Relaxed structures from a DFT study of an O vacancy near the interface of amorphous Al2O3 on amorphous SiO2

They can include metastable forms and reference structures, such as a clean host or a free molecule. Learned potentials proposed many of the starting structures, and made any amorphous part.

A periodic cell (Al52O147Si35, charge -2), relaxed in r2SCAN:
234
Lattice="11 0 0 0 11 0 0 0 24.3453" pbc="T T T"
Al 5.382 1.108 0.052
Al 2.448 2.915 0.082
Al 2.108 8.967 0.051
O 0.917 2.067 0.243
Si 7.081 7.542 0.199
O 3.954 9.025 0.211
O 4.054 2.199 0.378
Si 8.845 5.304 0.383
O 3.048 6.212 0.393
Al 5.925 4.918 0.565
O 2.149 10.649 0.724
Al 10.513 2.982 0.858
Al 0.457 0.483 1.012
O 7.604 4.467 1.051
O 6 6.662 1.064
Al 9.855 7.872 1.208
O 8.096 8.42 1.166
O 9.657 1.514 1.275
O 9.495 6.156 1.632
Al 3.711 10.269 1.568
O 5.124 0.309 1.651
O 2.592 3.579 1.735
O 1.855 8.231 1.652
O 5.381 4.101 1.98
Al 2.433 6.572 1.993
Al 4.154 2.927 2.107
O 10.932 3.626 2.432
Al 8.528 1.317 2.602
O 10.515 8.684 2.562
O 7.477 10.909 2.66
O 0.5 0.127 2.768
O 1.192 5.643 2.817
O 5.805 8.599 2.828
Al 7.424 9.176 2.769
O 7.079 2.351 2.95
Al 7.128 4.212 2.93
Al 10.314 5.246 2.95
Al 5.512 6.899 2.887
Al 1.214 9.448 2.92
Al 5.946 0.938 3.188
Al 1.599 3.853 3.163
O 3.041 10.049 3.153
O 3.759 6.611 3.267
O 4.4 1.995 3.586
O 8.783 4.404 3.648
O 6.502 5.712 3.629
O 1.631 2.225 4.003
O 8.387 8.445 4.015
O 9.332 1.321 4.139
Al 0.137 1.303 4.294
O 10.118 6.354 4.273
Al 10.216 8.086 4.292
O 2.938 4.202 4.374
O 1.019 8.59 4.473
Al 3.878 10.409 4.635
O 5.583 10.9 4.62
Al 3.453 5.786 4.872
Al 3.158 2.416 4.975
Al 9.022 5.233 5.269
O 10.666 2.801 5.537
O 3.615 8.899 5.529
O 0.228 10.961 5.546
O 2.991 0.593 5.582
Al 8.914 2.17 5.699
Al 7.938 8.284 5.737
Al 1.958 8.318 5.892
O 4.793 5.58 5.992
O 2.246 6.587 6.05
Al 6.603 0.067 6.121
O 8.088 6.504 6.116
O 6.148 7.952 6.113
O 9.883 8.425 6.096
O 8.013 10.044 6.089
O 7.051 1.731 6.159
O 8.28 3.812 6.176
O 10.35 5.362 6.542
Al 9.753 10.321 6.53
Al 1.623 0.138 6.591
O 3.485 2.933 6.691
Al 6.353 6.25 6.751
Al 4.775 8.762 6.82
O 9.402 1.063 6.989
Al 10.879 3.758 6.968
Al 6.878 3.259 7.138
O 1.741 9.471 7.291
O 5.588 10.249 7.255
Al 4.511 4.324 7.357
O 1.458 4.138 7.601
Al 9.763 6.726 7.574
Al 1.866 5.833 7.675
O 1.293 1.355 7.79
Al 2.449 2.776 8.275
O 3.502 5.686 8.328
O 0.498 6.862 8.308
O 10.214 10.284 8.28
Al 10.515 1.177 8.415
O 10.157 2.991 8.412
O 8.699 8 8.447
O 4.034 8.797 8.438
O 8.906 5.588 8.759
O 7.365 3.234 8.956
Al 2.434 9.347 8.965
Al 5.738 9.639 8.999
O 4.139 3.462 9.083
Al 7.476 6.793 9.1
Al 8.92 9.549 9.247
Al 9.013 3.943 9.338
O 7.362 10.411 9.287
O 5.057 0.121 9.728
Al 5.802 3.573 9.798
O 6.169 8.052 9.763
O 1.815 2.679 9.964
O 2.425 10.8 9.97
Al 3.651 5.223 10.131
Al 0.646 6.804 10.092
O 1.692 5.378 10.217
O 1.878 8.141 10.22
O 10.809 0.912 10.255
O 5.539 5.186 10.423
Al 6.675 0.609 10.524
Al 1.556 1.172 10.829
O 9.798 3.988 10.916
O 9.439 9.771 10.89
O 8.274 1.165 11.026
O 7.721 6.615 10.957
O 5.909 2.344 11.108
O 3.958 6.791 11.083
O 10.299 7.178 11.063
Al 4.011 10.761 11.093
Al 5.836 6.926 11.172
Si 9.61 0.307 11.266
Al 1.415 3.898 11.289
Si 2.89 7.906 11.556
O 3.242 4.061 11.709
O 3.638 9.251 11.85
O 5.789 10.84 11.938
Si 8.981 6.981 11.956
O 3.079 0.919 12.071
O 0.914 2.275 12.242
O 7.572 3.909 12.273
Si 9.156 4.208 12.384
Si 6.406 2.894 12.599
O 0.852 4.856 12.673
O 1.963 7.308 12.724
O 10.145 0.534 12.788
O 5.974 7.621 12.803
O 9.231 5.709 12.94
O 8.527 8.143 13.013
Si 10.743 1.942 13.341
O 5.272 3.792 13.334
Si 3.666 3.955 13.28
Si 6.072 0.158 13.492
O 6.807 1.619 13.531
O 9.699 3.142 13.453
Si 1.628 5.931 13.542
Si 3.231 1.036 13.699
Si 7.075 8.309 13.74
O 3.103 2.614 14.041
O 3.052 5.252 14.049
O 6.88 9.917 14.096
O 4.629 0.395 14.195
O 2.107 0.147 14.445
O 0.715 6.416 14.774
O 0.141 1.717 14.892
O 7.077 7.666 15.246
Si 1.06 0.602 15.586
O 0.218 10.362 16.148
Si 0.03 6.492 16.202
O 9.838 5.415 16.434
O 10.392 7.957 16.479
O 1.869 1.256 16.807
Si 6.89 7.798 16.833
O 1.173 6.208 17.301
O 5.438 7.219 17.278
Si 10.71 9.324 17.267
O 7.102 9.384 17.294
O 8.223 1.151 17.586
O 7.845 6.714 17.572
Si 8.891 5.508 17.75
O 1.635 3.652 17.773
O 8.252 3.997 17.932
O 3.196 8.182 17.885
O 9.454 9.916 18.074
Si 7.985 10.553 18.06
Si 1.863 2.111 18.152
Si 1.875 5.165 18.289
O 3.451 5.567 18.272
Si 4.234 7.005 18.305
O 0.768 9.043 18.438
Si 8.081 2.5 18.557
O 3.302 1.961 18.887
O 9.797 6.038 18.996
Si 2.266 8.94 18.957
O 0.779 1.46 19.203
O 6.581 2.283 19.165
O 2.843 10.412 19.178
O 7.309 10.759 19.532
O 1.157 5.235 19.75
O 9.122 2.421 19.824
Si 3.396 0.714 19.922
O 4.688 7.187 19.866
Si 6.408 0.979 20.134
O 4.909 0.459 20.283
Si 10.705 5.726 20.305
O 2.325 8.087 20.326
Si 0.847 1.312 20.841
O 9.744 4.688 21.09
Si 3.658 7.548 21.088
O 2.419 1.047 21.194
Si 9.711 3.103 21.193
O 0.265 2.696 21.414
O 0.008 6.84 21.401
O 10.928 0.187 21.521
O 6.794 1.443 21.596
O 4.312 8.77 21.917
O 3.34 6.318 22.051
O 9.903 8.967 22.16
O 8.849 2.668 22.477
Si 0.03 7.886 22.616
Si 10.062 10.467 22.708
Si 7.796 1.497 22.84
O 8.595 0.103 22.879
O 1.504 8.513 22.87
O 2.488 4.118 23.222
O 5.146 10.88 23.227
Si 4.962 9.312 23.27
Si 3.455 5.394 23.389
O 5.009 4.907 23.487
O 6.353 8.508 23.513
O 8.013 6.401 23.814
O 10.581 7.38 24.077
O 6.94 1.809 24.158
O 9.95 4.297 24.217
O 10.749 10.399 24.165

A periodic cell (Al52O147Si35, charge -1, net moment 1 μB), relaxed in r2SCAN:
234
Lattice="11 0 0 0 11 0 0 0 24.3453" pbc="T T T"
Al 2.055 9.042 0.037
Al 5.4 1.114 0.077
Al 2.465 2.907 0.089
O 3.908 9.046 0.229
O 0.911 2.084 0.257
Si 7.049 7.553 0.261
O 4.113 2.257 0.419
Si 8.808 5.315 0.417
O 3.049 6.208 0.379
Al 5.912 4.936 0.612
O 2.151 10.712 0.735
Al 10.488 2.98 0.847
Al 0.442 0.496 1.023
O 7.577 4.481 1.128
O 6.014 6.656 1.19
Al 9.848 7.894 1.197
O 8.079 8.438 1.198
O 9.654 1.499 1.28
O 9.463 6.185 1.649
O 1.811 8.257 1.621
Al 3.688 10.294 1.58
O 5.116 0.312 1.678
O 2.585 3.58 1.739
Al 2.385 6.591 1.935
Al 4.161 2.98 2.137
O 5.366 4.214 2.101
O 10.877 3.623 2.438
Al 8.514 1.312 2.604
O 10.503 8.658 2.58
O 7.464 10.907 2.703
O 0.469 0.1 2.771
O 1.172 5.636 2.766
Al 7.427 9.171 2.818
Al 10.31 5.268 2.928
Al 5.431 6.904 2.947
O 5.812 8.579 2.921
Al 1.196 9.436 2.925
O 7.063 2.359 2.966
Al 7.096 4.208 2.988
Al 1.547 3.813 3.135
Al 5.923 0.941 3.213
O 3.033 10.03 3.167
O 3.677 6.622 3.251
O 4.404 2.038 3.606
O 8.732 4.486 3.647
O 6.378 5.727 3.933
O 1.618 2.171 3.965
O 8.404 8.409 4.041
O 9.328 1.329 4.141
Al 0.131 1.262 4.277
O 10.204 6.315 4.307
Al 10.227 8.053 4.303
O 2.807 4.189 4.377
O 1.01 8.595 4.485
O 5.563 10.903 4.641
Al 3.87 10.366 4.662
Al 3.2 5.809 4.819
Al 3.13 2.407 4.968
Al 9.121 5.199 5.293
O 10.675 2.812 5.537
O 2.986 0.579 5.586
O 3.601 8.853 5.555
O 0.22 10.944 5.553
Al 8.928 2.15 5.712
Al 6.298 6.068 5.808
Al 7.96 8.256 5.77
O 4.572 5.615 5.881
Al 1.922 8.337 5.925
O 8.079 6.447 6.029
O 6.141 7.866 5.982
Al 6.606 0.043 6.126
O 8.3 3.792 6.136
O 2.108 6.597 6.073
O 9.89 8.365 6.134
O 8.03 10.023 6.09
O 7.044 1.715 6.185
Al 9.76 10.311 6.545
Al 1.619 0.144 6.599
O 10.367 5.349 6.603
O 3.503 2.949 6.669
Al 4.796 8.629 6.817
O 9.411 1.052 6.998
Al 10.917 3.736 6.987
Al 6.867 3.304 7.071
O 5.635 10.122 7.225
Al 4.495 4.42 7.296
O 1.729 9.486 7.312
O 1.486 4.142 7.619
Al 9.798 6.749 7.587
Al 1.847 5.844 7.728
O 1.293 1.38 7.777
Al 2.495 2.779 8.259
O 3.52 5.736 8.308
O 10.224 10.276 8.287
Al 10.525 1.18 8.423
O 10.145 2.993 8.411
O 0.482 6.873 8.361
O 8.691 8.008 8.427
O 4.034 8.771 8.434
O 8.832 5.594 8.715
O 7.315 3.263 8.891
O 4.198 3.504 9.024
Al 2.451 9.35 8.971
Al 5.737 9.614 8.976
Al 7.547 6.816 9.158
Al 8.978 3.944 9.308
Al 8.934 9.553 9.256
O 7.36 10.371 9.297
O 5.073 0.109 9.703
O 6.176 7.969 9.659
Al 5.808 3.58 9.818
O 1.878 2.681 9.952
O 2.448 10.809 9.959
Al 3.682 5.259 10.111
Al 0.674 6.817 10.14
O 10.838 0.918 10.245
O 1.731 5.388 10.185
O 1.9 8.152 10.234
O 5.578 5.215 10.392
Al 6.69 0.599 10.509
Al 1.584 1.18 10.824
O 9.757 4.032 10.878
O 9.451 9.784 10.893
O 8.297 1.183 10.96
O 7.751 6.662 10.979
O 5.922 2.348 11.104
O 3.986 6.807 11.081
O 10.313 7.199 11.08
Al 4.031 10.775 11.085
Al 5.855 6.93 11.169
Si 9.628 0.326 11.252
Al 1.477 3.903 11.276
Si 2.919 7.922 11.566
O 3.291 4.081 11.689
O 3.675 9.264 11.844
O 5.809 10.851 11.926
Si 9.011 7.007 11.995
O 3.092 0.925 12.062
O 0.933 2.297 12.216
O 7.571 3.929 12.261
Si 9.157 4.226 12.364
Si 6.423 2.899 12.601
O 0.881 4.882 12.628
O 1.985 7.32 12.724
O 10.153 0.562 12.77
O 5.999 7.655 12.778
O 9.246 5.717 12.949
O 8.551 8.162 13.046
Si 10.765 1.965 13.325
O 5.291 3.793 13.338
Si 3.688 3.966 13.274
O 9.717 3.16 13.419
Si 6.088 0.169 13.486
O 6.841 1.621 13.515
Si 1.642 5.938 13.538
Si 3.239 1.047 13.694
Si 7.085 8.324 13.751
O 3.107 2.627 14.018
O 3.068 5.261 14.034
O 6.89 9.931 14.095
O 4.646 0.419 14.179
O 2.119 0.157 14.438
O 0.719 6.401 14.765
O 0.166 1.737 14.872
O 7.059 7.668 15.245
Si 1.064 0.609 15.58
O 0.207 10.372 16.123
Si 0.043 6.483 16.201
O 9.845 5.411 16.427
O 10.419 7.955 16.471
O 1.87 1.249 16.809
Si 6.889 7.792 16.838
O 1.187 6.189 17.294
O 5.442 7.207 17.284
Si 10.718 9.33 17.252
O 7.102 9.377 17.294
O 8.22 1.145 17.59
O 7.854 6.707 17.559
Si 8.895 5.497 17.742
O 1.64 3.638 17.787
O 8.259 3.986 17.93
O 3.193 8.166 17.882
O 9.457 9.908 18.06
Si 7.988 10.545 18.06
Si 1.871 2.096 18.161
Si 1.884 5.153 18.295
O 3.46 5.557 18.288
Si 4.238 6.998 18.311
O 0.783 9.071 18.423
Si 8.089 2.492 18.562
O 3.311 1.948 18.893
O 9.798 6.025 18.991
Si 2.274 8.938 18.952
O 0.792 1.435 19.213
O 6.599 2.278 19.195
O 2.881 10.396 19.184
O 7.319 10.745 19.536
O 9.139 2.41 19.825
O 1.161 5.232 19.753
Si 3.414 0.705 19.93
O 4.692 7.2 19.871
Si 6.426 0.966 20.15
O 4.924 0.464 20.312
Si 10.704 5.715 20.298
O 2.32 8.085 20.326
Si 0.862 1.301 20.85
O 9.752 4.678 21.096
Si 3.655 7.552 21.087
O 2.433 1.029 21.203
Si 9.726 3.092 21.192
O 0.282 2.688 21.416
O 10.997 6.836 21.392
O 10.946 0.185 21.558
O 6.825 1.399 21.621
O 4.294 8.775 21.935
O 3.355 6.309 22.043
O 9.892 8.964 22.171
O 8.874 2.652 22.486
Si 0.014 7.87 22.61
Si 10.08 10.454 22.73
Si 7.821 1.488 22.863
O 1.484 8.501 22.874
O 8.626 0.099 22.954
O 2.517 4.099 23.22
Si 4.925 9.32 23.292
O 5.132 10.886 23.262
Si 3.463 5.391 23.379
O 5.024 4.926 23.527
O 6.294 8.491 23.58
O 7.944 6.393 23.863
O 10.542 7.356 24.066
O 6.962 1.81 24.183
O 9.9 4.305 24.241
O 10.785 10.354 24.192

A periodic cell (Al52O147Si35, charge +2), relaxed in r2SCAN:
234
Lattice="11 0 0 0 11 0 0 0 24.3453" pbc="T T T"
Al 2.413 8.457 0.043
Al 5.375 1.018 0.067
Al 2.511 2.896 0.059
O 2.957 6.373 0.237
Si 7.153 7.48 0.199
O 1.05 1.952 0.303
O 4.219 8.749 0.345
O 4.1 2.177 0.395
Si 8.925 5.236 0.36
Al 6.011 4.859 0.509
O 2.396 10.336 0.598
Al 0.881 0.231 0.753
Al 10.552 2.866 0.752
O 9.453 1.593 1.002
O 7.671 4.395 1.078
O 6.081 6.591 1.123
Al 9.893 7.828 1.217
O 8.123 8.364 1.217
Al 3.862 10.054 1.587
O 5.133 0.276 1.72
O 2.656 3.606 1.734
O 9.485 6.103 1.66
O 1.934 8.06 1.725
O 5.461 4.067 1.989
Al 2.47 6.402 1.955
Al 4.201 2.891 2.083
Al 8.471 1.263 2.328
O 10.925 3.562 2.36
O 0.666 10.943 2.541
O 10.575 8.566 2.612
O 7.469 10.881 2.722
O 1.223 5.55 2.799
Al 5.484 6.881 2.844
Al 7.452 9.133 2.794
Al 7.097 4.179 2.877
Al 10.403 5.205 2.869
O 5.824 8.56 2.906
Al 1.302 9.255 2.896
Al 1.57 3.761 3.116
O 7.16 2.322 3.207
O 3.106 9.891 3.165
Al 5.917 0.871 3.264
O 3.779 6.461 3.265
O 4.386 1.995 3.599
O 9.547 1.471 3.724
O 8.731 4.34 3.682
O 6.437 5.685 3.761
Al 0.221 1.003 3.873
O 1.502 2.168 4.032
O 8.421 8.45 4.074
O 10.279 6.286 4.24
O 2.819 4.111 4.405
Al 10.232 8.045 4.35
O 1.003 8.684 4.587
Al 8.807 2.781 4.695
Al 3.84 10.258 4.696
O 5.51 10.88 4.705
Al 3.099 2.313 4.933
Al 3.353 5.682 4.874
Al 9.367 5.269 5.338
O 10.258 3.57 5.409
O 10.972 0.2 5.506
O 2.837 0.472 5.522
Al 6.539 5.728 5.576
O 3.607 8.753 5.611
Al 7.963 8.232 5.798
O 7.381 4.01 5.882
O 4.79 5.243 5.941
O 8.153 6.399 5.942
Al 1.931 8.274 5.992
O 8.544 1.719 6.146
O 6.136 7.535 6.085
O 7.925 10.102 6.093
O 2.252 6.523 6.152
O 9.86 8.207 6.16
Al 6.367 0.018 6.291
Al 9.336 0.137 6.27
Al 1.437 0.105 6.531
O 3.388 2.851 6.64
O 10.414 5.526 6.801
Al 4.781 8.354 6.862
O 6.071 1.545 6.999
Al 10.901 3.883 6.986
Al 7.311 2.692 7.059
O 5.639 9.802 7.245
Al 4.186 4.318 7.318
O 1.63 9.51 7.337
Al 9.889 7.019 7.582
O 1.223 1.406 7.71
O 1.486 4.12 7.654
Al 1.81 5.851 7.887
O 9.774 0.068 8.009
Al 2.479 2.669 8.246
O 10.003 3.039 8.286
O 3.532 5.674 8.35
O 0.541 7.029 8.441
O 8.823 8.242 8.476
O 3.954 8.617 8.468
Al 10.706 1.441 8.671
O 8.745 5.795 8.714
O 4.337 3.372 8.839
O 7.337 3.394 8.768
Al 2.44 9.356 8.999
Al 5.67 9.531 8.993
Al 8.894 9.889 9.069
Al 8.933 4.136 9.28
O 7.257 10.399 9.275
Al 7.845 7.126 9.429
O 6.238 7.888 9.616
O 4.996 10.994 9.732
Al 5.837 3.58 9.764
O 1.862 2.66 9.925
O 2.419 10.818 9.993
O 1.719 5.431 10.119
Al 3.68 5.345 10.204
Al 0.69 6.904 10.239
O 10.906 0.979 10.332
O 5.549 5.211 10.348
O 1.918 8.207 10.326
Al 6.631 0.591 10.506
O 9.581 9.846 10.656
O 9.81 4.111 10.798
O 8.299 1.136 10.914
Al 1.665 1.188 10.939
O 5.94 2.34 11.021
O 7.778 6.688 11.121
O 4.009 6.862 11.142
O 10.288 7.217 11.136
Al 5.883 6.916 11.218
Al 4.04 10.753 11.173
Si 9.644 0.325 11.257
Al 1.454 3.925 11.265
O 3.274 4.114 11.631
Si 2.918 7.963 11.665
O 3.661 9.293 11.991
O 5.799 10.889 11.952
O 3.122 0.952 12.101
O 7.603 3.933 12.074
Si 9.054 7.022 12.143
O 0.956 2.323 12.24
Si 9.183 4.229 12.31
Si 6.446 2.936 12.523
O 0.858 4.921 12.579
O 1.931 7.321 12.74
O 10.18 0.523 12.763
O 6.047 7.735 12.773
O 9.256 5.675 13.002
O 8.605 8.21 13.126
O 5.318 3.876 13.201
Si 3.708 4.009 13.238
Si 10.772 1.941 13.337
O 9.685 3.104 13.316
Si 6.114 0.229 13.511
O 6.858 1.689 13.462
Si 1.598 5.938 13.566
Si 3.268 1.089 13.755
Si 7.108 8.386 13.802
O 3.161 2.683 13.999
O 3.061 5.291 13.98
O 6.947 10.004 14.089
O 4.683 0.475 14.217
O 2.13 0.224 14.475
O 0.653 6.353 14.774
O 0.145 1.744 14.878
O 7.064 7.724 15.268
Si 1.051 0.631 15.629
O 0.211 10.372 16.125
Si 10.977 6.501 16.227
O 10.355 7.983 16.435
O 9.79 5.423 16.465
O 1.827 1.289 16.852
Si 6.871 7.838 16.872
O 5.399 7.271 17.23
O 1.148 6.261 17.297
Si 10.678 9.338 17.255
O 7.074 9.416 17.329
O 8.151 1.182 17.639
O 7.805 6.73 17.59
O 1.708 3.715 17.701
Si 8.844 5.516 17.79
O 3.203 8.309 17.908
O 8.208 4.009 18.006
O 9.435 9.96 18.053
Si 7.957 10.581 18.107
Si 1.878 2.193 18.173
Si 1.873 5.215 18.272
O 3.429 5.67 18.278
Si 4.218 7.098 18.285
O 0.73 9.026 18.422
Si 8.023 2.512 18.633
O 3.317 1.99 18.891
O 9.768 6.063 19.014
Si 2.217 8.996 18.98
O 0.767 1.663 19.258
O 6.545 2.288 19.293
O 2.681 10.493 19.282
O 7.303 10.761 19.596
O 1.133 5.209 19.725
O 4.715 7.267 19.839
O 9.075 2.398 19.895
Si 3.365 0.771 19.961
Si 6.367 0.951 20.21
O 4.864 0.411 20.305
Si 10.692 5.711 20.296
O 2.316 8.105 20.335
Si 0.833 1.362 20.868
Si 3.653 7.528 21.039
O 9.742 4.68 21.098
O 2.42 1.199 21.239
Si 9.618 3.11 21.256
O 0.028 0.078 21.416
O 0.026 6.797 21.415
O 0.116 2.594 21.623
O 6.68 1.345 21.726
O 3.347 6.223 21.924
O 4.288 8.638 22.035
O 9.921 8.924 22.183
O 8.642 2.807 22.515
Si 0.04 7.832 22.627
Si 10.122 10.454 22.617
O 8.695 0.175 22.793
Si 7.781 1.491 22.88
O 1.533 8.366 22.94
O 2.449 4.131 23.256
Si 3.425 5.398 23.296
Si 5.056 9.178 23.305
O 5.111 10.747 23.327
O 6.489 8.432 23.473
O 4.957 4.913 23.55
O 8.013 6.29 23.829
O 10.542 7.296 24.084
O 10.796 10.403 24.087
O 10.067 4.282 24.203
O 6.948 1.692 24.267

A periodic cell (Al52O147Si35), relaxed in r2SCAN:
234
Lattice="11 0 0 0 11 0 0 0 24.3453" pbc="T T T"
Al 5.433 1.149 0.048
Al 2.467 2.892 0.067
O 0.916 2.067 0.208
Si 7.09 7.565 0.2
O 3.993 9.021 0.206
O 4.115 2.259 0.408
Si 8.818 5.309 0.42
O 3.12 6.137 0.42
Al 5.901 4.952 0.599
O 2.198 10.671 0.636
Al 10.505 2.973 0.833
Al 0.493 0.451 0.89
O 7.564 4.502 1.123
O 6.009 6.704 1.12
O 8.128 8.448 1.149
Al 9.893 7.858 1.158
O 9.697 1.478 1.276
Al 3.739 10.311 1.512
O 1.889 8.21 1.566
O 5.16 0.339 1.66
O 9.464 6.181 1.665
O 2.523 3.476 1.768
Al 2.406 6.543 1.945
Al 4.139 2.969 2.132
O 5.351 4.193 2.075
O 10.838 3.633 2.437
O 0.574 0.009 2.641
Al 8.547 1.372 2.584
O 10.571 8.589 2.552
Al 7.502 9.216 2.722
O 7.519 10.956 2.716
O 1.156 5.634 2.764
Al 5.42 6.995 2.858
O 5.882 8.648 2.902
Al 1.281 9.331 2.853
O 7.091 2.384 3.008
Al 7.083 4.25 2.972
Al 10.248 5.258 2.989
Al 1.497 3.844 3.146
O 3.087 10.043 3.11
Al 5.946 0.967 3.196
O 3.7 6.64 3.269
O 4.349 2.014 3.602
O 8.681 4.55 3.662
O 6.369 5.816 3.772
O 8.485 8.508 3.991
Al 0.22 0.987 4.065
O 9.478 1.382 4.098
O 1.4 2.276 4.18
O 2.833 4.19 4.337
Al 10.285 8.01 4.286
O 10.259 6.264 4.429
O 1.086 8.538 4.425
Al 3.894 10.435 4.616
O 5.605 10.972 4.666
Al 3.323 5.774 4.851
Al 3.066 2.448 4.993
Al 9.048 5.183 5.417
O 2.989 0.629 5.55
O 3.604 8.945 5.532
O 0.298 10.888 5.473
Al 8.92 2.082 5.646
Al 6.423 5.929 5.593
Al 7.729 8.325 5.581
O 9.903 3.511 5.761
O 4.704 5.443 5.902
O 8.087 6.668 5.916
O 6.017 7.78 5.931
Al 1.96 8.36 5.901
O 7.373 4.389 5.967
Al 6.648 0.088 6.146
O 2.214 6.613 6.091
O 10.122 8.475 6.136
O 8.06 10.02 6.08
O 7.186 1.782 6.189
Al 9.823 10.302 6.51
Al 1.644 0.179 6.586
O 3.34 2.99 6.704
Al 4.777 8.657 6.79
O 9.597 1.065 6.865
O 10.075 5.592 6.958
Al 6.727 3.301 7.197
O 5.703 10.098 7.208
Al 10.619 3.988 7.29
O 1.76 9.528 7.302
Al 4.406 4.337 7.387
Al 10.064 7.238 7.442
O 1.303 4.221 7.647
O 1.231 1.399 7.757
Al 1.877 5.886 7.762
Al 2.327 2.83 8.296
O 3.528 5.714 8.323
O 10.165 10.284 8.284
O 0.624 7.062 8.363
O 4.056 8.773 8.425
Al 10.514 1.172 8.45
O 9.959 2.933 8.534
O 8.873 7.905 8.589
O 7.174 2.828 8.944
O 8.162 5.196 8.855
Al 2.474 9.381 8.976
Al 5.762 9.55 8.973
O 3.951 3.46 9.125
Al 7.719 6.768 9.331
Al 8.948 9.538 9.322
O 7.369 10.304 9.312
Al 8.718 3.701 9.547
O 6.238 7.809 9.517
O 5.091 0.081 9.648
Al 5.658 3.495 9.731
O 2.461 10.863 9.928
O 1.669 2.716 9.964
Al 3.623 5.211 10.159
O 1.681 5.422 10.172
Al 0.698 6.892 10.178
O 10.838 0.864 10.269
O 1.922 8.214 10.271
Al 6.684 0.655 10.443
O 5.516 5.135 10.379
Al 1.562 1.201 10.861
O 8.313 1.213 10.897
O 9.778 4.012 10.95
O 9.434 9.783 10.954
O 5.836 2.347 11.107
O 7.762 6.691 11.096
O 3.987 6.807 11.067
O 10.306 7.181 11.119
Al 4.051 10.82 11.057
Al 5.846 6.857 11.163
Si 9.612 0.334 11.284
Al 1.344 3.932 11.296
Si 2.958 7.95 11.582
O 3.185 4.087 11.705
O 3.731 9.291 11.806
O 5.826 10.886 11.878
O 3.072 0.949 12.037
Si 9.034 7.017 12.098
O 7.568 3.907 12.198
O 0.886 2.302 12.272
Si 9.145 4.224 12.431
Si 6.368 2.93 12.572
O 0.821 4.946 12.642
O 2.012 7.346 12.726
O 6 7.674 12.741
O 10.085 0.583 12.809
O 9.222 5.709 13.028
O 8.565 8.177 13.122
O 5.256 3.86 13.292
Si 3.642 3.977 13.275
Si 6.074 0.191 13.449
Si 10.725 1.965 13.387
O 6.794 1.66 13.496
O 9.675 3.162 13.501
Si 1.623 5.976 13.551
Si 3.216 1.049 13.677
Si 7.059 8.341 13.755
O 3.108 2.625 14.023
O 3.027 5.266 14.048
O 4.62 0.401 14.131
O 6.873 9.954 14.062
O 2.082 0.153 14.388
O 0.705 6.476 14.763
O 0.143 1.718 14.922
O 7 7.688 15.244
Si 1.069 0.58 15.582
O 0.218 10.346 16.136
Si 0.045 6.482 16.214
O 9.852 5.401 16.411
O 10.421 7.941 16.533
O 1.934 1.207 16.777
Si 6.883 7.781 16.847
O 1.205 6.137 17.272
O 5.448 7.175 17.299
Si 10.724 9.328 17.287
O 7.106 9.36 17.317
O 7.867 6.694 17.536
O 8.211 1.127 17.584
Si 8.899 5.476 17.725
O 1.63 3.584 17.769
O 8.261 3.967 17.904
O 3.168 8.078 17.868
Si 1.885 2.045 18.137
O 9.463 9.91 18.089
Si 7.987 10.536 18.077
Si 1.895 5.097 18.273
O 3.475 5.486 18.273
Si 4.235 6.934 18.305
Si 8.087 2.48 18.546
O 0.802 9.095 18.452
O 3.306 1.923 18.907
Si 2.305 8.914 18.933
O 9.8 5.978 18.988
O 0.792 1.341 19.15
O 2.995 10.346 19.102
O 6.596 2.28 19.181
O 7.318 10.754 19.554
O 1.178 5.191 19.733
O 9.139 2.393 19.81
Si 3.431 0.654 19.91
O 4.685 7.148 19.868
Si 6.429 0.985 20.155
Si 10.724 5.669 20.282
O 2.34 8.1 20.332
O 4.932 0.482 20.358
Si 0.846 1.208 20.786
O 9.796 4.63 21.109
Si 3.669 7.547 21.079
O 2.401 0.892 21.164
Si 9.769 3.043 21.171
O 0.326 2.622 21.348
O 0.033 6.796 21.368
O 10.879 0.129 21.489
O 6.837 1.46 21.618
O 4.33 8.776 21.911
O 3.361 6.334 22.077
O 9.879 8.887 22.165
O 8.973 2.567 22.494
Si 0.035 7.823 22.586
Si 10.037 10.397 22.673
Si 7.85 1.463 22.846
O 1.498 8.475 22.848
O 8.573 0.025 22.909
O 2.522 4.097 23.218
Si 4.986 9.332 23.248
O 5.149 10.903 23.257
Si 3.492 5.371 23.372
O 5.051 4.897 23.492
O 6.372 8.526 23.516
O 7.984 6.392 23.844
O 10.595 7.291 24.05
O 10.755 10.329 24.132
O 7.014 1.803 24.185
O 9.893 4.29 24.239
Al 2.156 8.978 24.322
